Relaxed structures from a DFT study of an ordered alloy with Sc on 1 of 8 Ga sites in GaAs (F-43m); neutral Ga7ScAs8 cell of symmetry F-43m, in tension along [111]

They can include metastable forms, forms that only their symmetry keeps from distorting, and reference structures, such as a clean host or a free molecule. Many lattices were held, and may come from another functional.

The crystal with its guest (Ga7ScAs8), relaxed in r2SCAN with the lattice free:
{"group": "F-43m", "cell": {"a": 11.47}, "sites": [["As", "16e", 0.125, 0.125, 0.375], ["As", "16e", 0.1294, 0.1294, 0.8706], ["Ga", "4b", 0, 0, 0.5], ["Ga", "24g", 0.0007, 0.25, 0.75], ["Sc", "4a", 0, 0, 0]]}

The crystal with its guest (Ga7ScAs8), relaxed in r2SCAN with its tensile strain held at 1% and its other strains free:
{"group": "R3m", "cell": {"a": 8.092, "c": 20.065}, "sites": [["As", "3a", 0, 0, 0.13], ["As", "3a", 0, 0, 0.6246], ["As", "9b", 0.1667, 0.3334, 0.458], ["As", "9b", 0.1721, 0.3441, 0.9564], ["Ga", "3a", 0, 0, 0.5001], ["Ga", "9b", 0.001, 0.5005, 0.9998], ["Ga", "9b", 0.167, 0.3339, 0.8338], ["Sc", "3a", 0, 0, 0.0014]]}

The crystal with its guest (Ga7ScAs8), relaxed in r2SCAN with its tensile strain held at 2.5% and its other strains free:
{"group": "R3m", "cell": {"a": 8.065, "c": 20.363}, "sites": [["As", "3a", 0, 0, 0.1306], ["As", "3a", 0, 0, 0.624], ["As", "9b", 0.1668, 0.3335, 0.4575], ["As", "9b", 0.1712, 0.3423, 0.9559], ["Ga", "3a", 0, 0, 0.5], ["Ga", "9b", 0.001, 0.5005, 0.9997], ["Ga", "9b", 0.1667, 0.3334, 0.8343], ["Sc", "3a", 0, 0, 0.0033]]}

The crystal with its guest (Ga7ScAs8), relaxed in r2SCAN with its tensile strain held at 5% and its other strains free:
{"group": "R3m", "cell": {"a": 8.024, "c": 20.86}, "sites": [["As", "3a", 0, 0, 0.1313], ["As", "3a", 0, 0, 0.6235], ["As", "9b", 0.1668, 0.3337, 0.4569], ["As", "9b", 0.1699, 0.3397, 0.9551], ["Ga", "3a", 0, 0, 0.5001], ["Ga", "9b", 0.0004, 0.5002, 0.5015], ["Ga", "9b", 0.0012, 0.5006, 0.9996], ["Sc", "3a", 0, 0, 0.0058]]}

The crystal with its guest (Ga7ScAs8), relaxed in r2SCAN with its tensile strain held at 7.5% and its other strains free:
{"group": "R3m", "cell": {"a": 7.99, "c": 21.357}, "sites": [["As", "3a", 0, 0, 0.1321], ["As", "3a", 0, 0, 0.6228], ["As", "9b", 0.167, 0.3341, 0.4567], ["As", "9b", 0.1687, 0.3373, 0.9547], ["Ga", "3a", 0, 0, 0.4997], ["Ga", "9b", 0.001, 0.5005, 0.502], ["Ga", "9b", 0.0011, 0.5005, 0.9992], ["Sc", "3a", 0, 0, 0.0081]]}

The crystal with its guest (Ga7ScAs8), relaxed in r2SCAN with its tensile strain held at 10% and its other strains free:
{"group": "R3m", "cell": {"a": 7.962, "c": 21.853}, "sites": [["As", "3a", 0, 0, 0.3776], ["As", "3a", 0, 0, 0.8674], ["As", "9b", 0.0011, 0.5006, 0.8766], ["As", "9b", 0.0017, 0.5008, 0.3789], ["Ga", "3a", 0, 0, 0.5009], ["Ga", "9b", 0.1672, 0.3343, 0.3348], ["Ga", "9b", 0.1674, 0.3347, 0.831], ["Sc", "3a", 0, 0, 0.9904]]}

The crystal with its guest (Ga7ScAs8), relaxed in r2SCAN with its tensile strain held at 12.5% and its other strains free:
{"group": "R3m", "cell": {"a": 7.94, "c": 22.35}, "sites": [["As", "3a", 0, 0, 0.3778], ["As", "3a", 0, 0, 0.8666], ["As", "9b", 0.0017, 0.5008, 0.876], ["As", "9b", 0.1672, 0.3345, 0.7124], ["Ga", "3a", 0, 0, 0.5016], ["Ga", "9b", 0.1673, 0.3346, 0.336], ["Ga", "9b", 0.1677, 0.3354, 0.8307], ["Sc", "3a", 0, 0, 0.9885]]}

The crystal with its guest (Ga7ScAs8), relaxed in r2SCAN with its tensile strain held at 17.5% and its other strains free:
{"group": "R3m", "cell": {"a": 7.922, "c": 23.343}, "sites": [["As", "3a", 0, 0, 0.3792], ["As", "3a", 0, 0, 0.8627], ["As", "9b", 0.0014, 0.5007, 0.8707], ["As", "9b", 0.1728, 0.3457, 0.7122], ["Ga", "3a", 0, 0, 0.5007], ["Ga", "9b", 0.1688, 0.3375, 0.3458], ["Ga", "9b", 0.1696, 0.3393, 0.8296], ["Sc", "3a", 0, 0, 0.9824]]}

The crystal with its guest (Ga7ScAs8), relaxed in r2SCAN with its tensile strain held at 16.25% and its other strains free:
{"group": "R3m", "cell": {"a": 7.92, "c": 23.095}, "sites": [["As", "3a", 0, 0, 0.1359], ["As", "3a", 0, 0, 0.6217], ["As", "9b", 0.0079, 0.504, 0.6212], ["As", "9b", 0.1677, 0.3355, 0.4601], ["Ga", "3a", 0, 0, 0.4978], ["Ga", "9b", 0.0025, 0.5013, 0.9919], ["Ga", "9b", 0.0045, 0.5022, 0.5033], ["Sc", "3a", 0, 0, 0.0154]]}

The crystal with its guest (Ga7ScAs8), relaxed in r2SCAN with its tensile strain held at 15.62% and its other strains free:
{"group": "R3m", "cell": {"a": 7.922, "c": 22.97}, "sites": [["As", "3a", 0, 0, 0.1353], ["As", "3a", 0, 0, 0.6219], ["As", "9b", 0.0064, 0.5032, 0.6212], ["As", "9b", 0.1677, 0.3355, 0.4593], ["Ga", "3a", 0, 0, 0.4977], ["Ga", "9b", 0.0022, 0.5011, 0.9933], ["Ga", "9b", 0.0039, 0.5019, 0.5031], ["Sc", "3a", 0, 0, 0.0145]]}

The crystal with its guest (Ga7ScAs8), relaxed in r2SCAN with its tensile strain held at 15% and its other strains free:
{"group": "R3m", "cell": {"a": 7.924, "c": 22.847}, "sites": [["As", "3a", 0, 0, 0.135], ["As", "3a", 0, 0, 0.6218], ["As", "9b", 0.0056, 0.5028, 0.6211], ["As", "9b", 0.1676, 0.3352, 0.4589], ["Ga", "3a", 0, 0, 0.4981], ["Ga", "9b", 0.002, 0.501, 0.994], ["Ga", "9b", 0.0036, 0.5018, 0.503], ["Sc", "3a", 0, 0, 0.014]]}

The crystal with its guest (Ga7ScAs8), relaxed in r2SCAN with its tensile strain held at 14.09% and its other strains free:
{"group": "R3m", "cell": {"a": 7.929, "c": 22.666}, "sites": [["As", "3a", 0, 0, 0.378], ["As", "3a", 0, 0, 0.8656], ["As", "9b", 0.0016, 0.5008, 0.8752], ["As", "9b", 0.1686, 0.3372, 0.7123], ["Ga", "3a", 0, 0, 0.5015], ["Ga", "9b", 0.1676, 0.3352, 0.3379], ["Ga", "9b", 0.1682, 0.3364, 0.8305], ["Sc", "3a", 0, 0, 0.987]]}

The crystal with its guest (Ga7ScAs8), relaxed in PBEsol with the lattice free:
{"group": "F-43m", "cell": {"a": 11.443}, "sites": [["As", "16e", 0.125, 0.125, 0.625], ["As", "16e", 0.1292, 0.1292, 0.1292], ["Ga", "4b", 0, 0, 0.5], ["Ga", "24g", 0.0005, 0.25, 0.25], ["Sc", "4a", 0, 0, 0]]}

The crystal with its guest (Ga7ScAs8), relaxed in PBEsol with its tensile strain held at 1% and its other strains free:
{"group": "R3m", "cell": {"a": 8.072, "c": 20.018}, "sites": [["As", "3a", 0, 0, 0.1299], ["As", "3a", 0, 0, 0.6246], ["As", "9b", 0.1667, 0.3334, 0.4579], ["As", "9b", 0.1716, 0.3431, 0.9565], ["Ga", "3a", 0, 0, 0.5001], ["Ga", "9b", 0.0008, 0.5004, 0.9998], ["Ga", "9b", 0.1668, 0.3336, 0.8338], ["Sc", "3a", 0, 0, 0.0016]]}

The crystal with its guest (Ga7ScAs8), relaxed in PBEsol with its tensile strain held at 2.5% and its other strains free:
{"group": "R3m", "cell": {"a": 8.042, "c": 20.316}, "sites": [["As", "3a", 0, 0, 0.3761], ["As", "3a", 0, 0, 0.8693], ["As", "9b", 0.0001, 0.5, 0.876], ["As", "9b", 0.0078, 0.5039, 0.3775], ["Ga", "3a", 0, 0, 0.4999], ["Ga", "9b", 0.1669, 0.3338, 0.8325], ["Ga", "9b", 0.1671, 0.3343, 0.3336], ["Sc", "3a", 0, 0, 0.9961]]}

The crystal with its guest (Ga7ScAs8), relaxed in PBEsol with its tensile strain held at 5% and its other strains free:
{"group": "R3m", "cell": {"a": 7.997, "c": 20.811}, "sites": [["As", "3a", 0, 0, 0.3769], ["As", "3a", 0, 0, 0.8683], ["As", "9b", 0.0002, 0.5001, 0.8767], ["As", "9b", 0.0048, 0.5024, 0.3783], ["Ga", "3a", 0, 0, 0.4998], ["Ga", "9b", 0.1672, 0.3344, 0.3337], ["Ga", "9b", 0.1673, 0.3345, 0.8319], ["Sc", "3a", 0, 0, 0.9933]]}

The crystal with its guest (Ga7ScAs8), relaxed in PBEsol with its tensile strain held at 7.5% and its other strains free:
{"group": "R3m", "cell": {"a": 7.959, "c": 21.307}, "sites": [["As", "3a", 0, 0, 0.1324], ["As", "3a", 0, 0, 0.6225], ["As", "9b", 0.167, 0.3339, 0.4563], ["As", "9b", 0.1676, 0.3353, 0.9545], ["Ga", "3a", 0, 0, 0.5], ["Ga", "9b", 0.0011, 0.5006, 0.9993], ["Ga", "9b", 0.0018, 0.5009, 0.502], ["Sc", "3a", 0, 0, 0.009]]}

The crystal with its guest (Ga7ScAs8), relaxed in PBEsol with its tensile strain held at 10% and its other strains free:
{"group": "R3m", "cell": {"a": 7.927, "c": 21.802}, "sites": [["As", "3a", 0, 0, 0.1328], ["As", "3a", 0, 0, 0.622], ["As", "9b", 0.0008, 0.5004, 0.6207], ["As", "9b", 0.1672, 0.3343, 0.4562], ["Ga", "3a", 0, 0, 0.4996], ["Ga", "9b", 0.0011, 0.5006, 0.9988], ["Ga", "9b", 0.0022, 0.5011, 0.5025], ["Sc", "3a", 0, 0, 0.0106]]}

The crystal with its guest (Ga7ScAs8), relaxed in PBEsol with its tensile strain held at 12.5% and its other strains free:
{"group": "R3m", "cell": {"a": 7.897, "c": 22.298}, "sites": [["As", "3a", 0, 0, 0.3786], ["As", "3a", 0, 0, 0.866], ["As", "9b", 0.0016, 0.5008, 0.8769], ["As", "9b", 0.1689, 0.3378, 0.7127], ["Ga", "3a", 0, 0, 0.5012], ["Ga", "9b", 0.1673, 0.3346, 0.3356], ["Ga", "9b", 0.1682, 0.3364, 0.8305], ["Sc", "3a", 0, 0, 0.9871]]}

The crystal with its guest (Ga7ScAs8), relaxed in PBEsol with its tensile strain held at 17.5% and its other strains free:
{"group": "R3m", "cell": {"a": 7.873, "c": 23.289}, "sites": [["As", "3a", 0, 0, 0.3798], ["As", "3a", 0, 0, 0.8632], ["As", "9b", 0.0022, 0.5011, 0.873], ["As", "9b", 0.1738, 0.3475, 0.7126], ["Ga", "3a", 0, 0, 0.5011], ["Ga", "9b", 0.1682, 0.3365, 0.343], ["Ga", "9b", 0.1696, 0.3391, 0.8292], ["Sc", "3a", 0, 0, 0.9825]]}

The crystal with its guest (Ga7ScAs8), relaxed in PBEsol with its tensile strain held at 16.25% and its other strains free:
{"group": "R3m", "cell": {"a": 7.877, "c": 23.041}, "sites": [["As", "3a", 0, 0, 0.379], ["As", "3a", 0, 0, 0.8643], ["As", "9b", 0.0025, 0.5013, 0.8749], ["As", "9b", 0.1717, 0.3435, 0.7126], ["Ga", "3a", 0, 0, 0.5022], ["Ga", "9b", 0.1677, 0.3354, 0.3395], ["Ga", "9b", 0.1689, 0.3379, 0.8298], ["Sc", "3a", 0, 0, 0.9841]]}

The crystal with its guest (Ga7ScAs8), relaxed in PBEsol with its tensile strain held at 15% and its other strains free:
{"group": "R3m", "cell": {"a": 7.881, "c": 22.793}, "sites": [["As", "3a", 0, 0, 0.135], ["As", "3a", 0, 0, 0.6211], ["As", "9b", 0.0082, 0.5041, 0.6207], ["As", "9b", 0.1676, 0.3353, 0.4577], ["Ga", "3a", 0, 0, 0.4985], ["Ga", "9b", 0.0019, 0.5009, 0.9952], ["Ga", "9b", 0.0041, 0.5021, 0.5033], ["Sc", "3a", 0, 0, 0.0148]]}

The crystal with its guest (Ga7ScAs8), relaxed in RPBE with the lattice free:
{"group": "F-43m", "cell": {"a": 11.733}, "sites": [["As", "16e", 0.125, 0.125, 0.625], ["As", "16e", 0.1288, 0.1288, 0.1288], ["Ga", "4b", 0, 0, 0.5], ["Ga", "24g", 0.001, 0.25, 0.25], ["Sc", "4a", 0, 0, 0]]}

The crystal with its guest (Ga7ScAs8), relaxed in RPBE with its tensile strain held at 1% and its other strains free:
{"group": "R3m", "cell": {"a": 8.278, "c": 20.525}, "sites": [["As", "3a", 0, 0, 0.1292], ["As", "3a", 0, 0, 0.6246], ["As", "9b", 0.1667, 0.3334, 0.458], ["As", "9b", 0.1713, 0.3426, 0.9567], ["Ga", "3a", 0, 0, 0.5001], ["Ga", "9b", 0.0014, 0.5007, 0.9997], ["Ga", "9b", 0.1672, 0.3344, 0.8339], ["Sc", "3a", 0, 0, 0.0012]]}

The crystal with its guest (Ga7ScAs8), relaxed in RPBE with its tensile strain held at 2.5% and its other strains free:
{"group": "R3m", "cell": {"a": 8.254, "c": 20.83}, "sites": [["As", "3a", 0, 0, 0.1298], ["As", "3a", 0, 0, 0.6242], ["As", "9b", 0.1667, 0.3334, 0.4576], ["As", "9b", 0.1705, 0.341, 0.9561], ["Ga", "3a", 0, 0, 0.5001], ["Ga", "9b", 0.0015, 0.5007, 0.9997], ["Ga", "9b", 0.167, 0.3339, 0.8342], ["Sc", "3a", 0, 0, 0.003]]}

The crystal with its guest (Ga7ScAs8), relaxed in RPBE with its tensile strain held at 5% and its other strains free:
{"group": "R3m", "cell": {"a": 8.214, "c": 21.338}, "sites": [["As", "3a", 0, 0, 0.1307], ["As", "3a", 0, 0, 0.6235], ["As", "9b", 0.1668, 0.3336, 0.4571], ["As", "9b", 0.1692, 0.3383, 0.9555], ["Ga", "3a", 0, 0, 0.5], ["Ga", "9b", 0.0002, 0.5001, 0.5014], ["Ga", "9b", 0.0015, 0.5008, 0.9994], ["Sc", "3a", 0, 0, 0.0056]]}

The crystal with its guest (Ga7ScAs8), relaxed in RPBE with its tensile strain held at 7.5% and its other strains free:
{"group": "R3m", "cell": {"a": 8.181, "c": 21.846}, "sites": [["As", "3a", 0, 0, 0.1315], ["As", "3a", 0, 0, 0.6229], ["As", "9b", 0.167, 0.3339, 0.4569], ["As", "9b", 0.1679, 0.3357, 0.9551], ["Ga", "3a", 0, 0, 0.4996], ["Ga", "9b", 0.0008, 0.5004, 0.5018], ["Ga", "9b", 0.0014, 0.5007, 0.9989], ["Sc", "3a", 0, 0, 0.0078]]}

The crystal with its guest (Ga7ScAs8), relaxed in RPBE with its tensile strain held at 10% and its other strains free:
{"group": "R3m", "cell": {"a": 8.155, "c": 22.354}, "sites": [["As", "3a", 0, 0, 0.3773], ["As", "3a", 0, 0, 0.868], ["As", "9b", 0, 0.5, 0.3784], ["As", "9b", 0.001, 0.5005, 0.8762], ["Ga", "3a", 0, 0, 0.501], ["Ga", "9b", 0.1673, 0.3346, 0.3352], ["Ga", "9b", 0.1673, 0.3346, 0.8312], ["Sc", "3a", 0, 0, 0.9907]]}

The crystal with its guest (Ga7ScAs8), relaxed in RPBE with its tensile strain held at 15% and its other strains free:
{"group": "R3m", "cell": {"a": 8.12, "c": 23.37}, "sites": [["As", "3a", 0, 0, 0.1348], ["As", "3a", 0, 0, 0.6222], ["As", "9b", 0.0075, 0.5038, 0.622], ["As", "9b", 0.1677, 0.3354, 0.4595], ["Ga", "3a", 0, 0, 0.4972], ["Ga", "9b", 0.0023, 0.5012, 0.993], ["Ga", "9b", 0.0039, 0.502, 0.5027], ["Sc", "3a", 0, 0, 0.0144]]}

The crystal with its guest (Ga7ScAs8), relaxed in RPBE with its tensile strain held at 12.5% and its other strains free:
{"group": "R3m", "cell": {"a": 8.133, "c": 22.862}, "sites": [["As", "3a", 0, 0, 0.1332], ["As", "3a", 0, 0, 0.6225], ["As", "9b", 0.0033, 0.5016, 0.6216], ["As", "9b", 0.1673, 0.3347, 0.458], ["Ga", "3a", 0, 0, 0.4984], ["Ga", "9b", 0.0018, 0.5009, 0.9962], ["Ga", "9b", 0.0025, 0.5012, 0.5023], ["Sc", "3a", 0, 0, 0.0117]]}
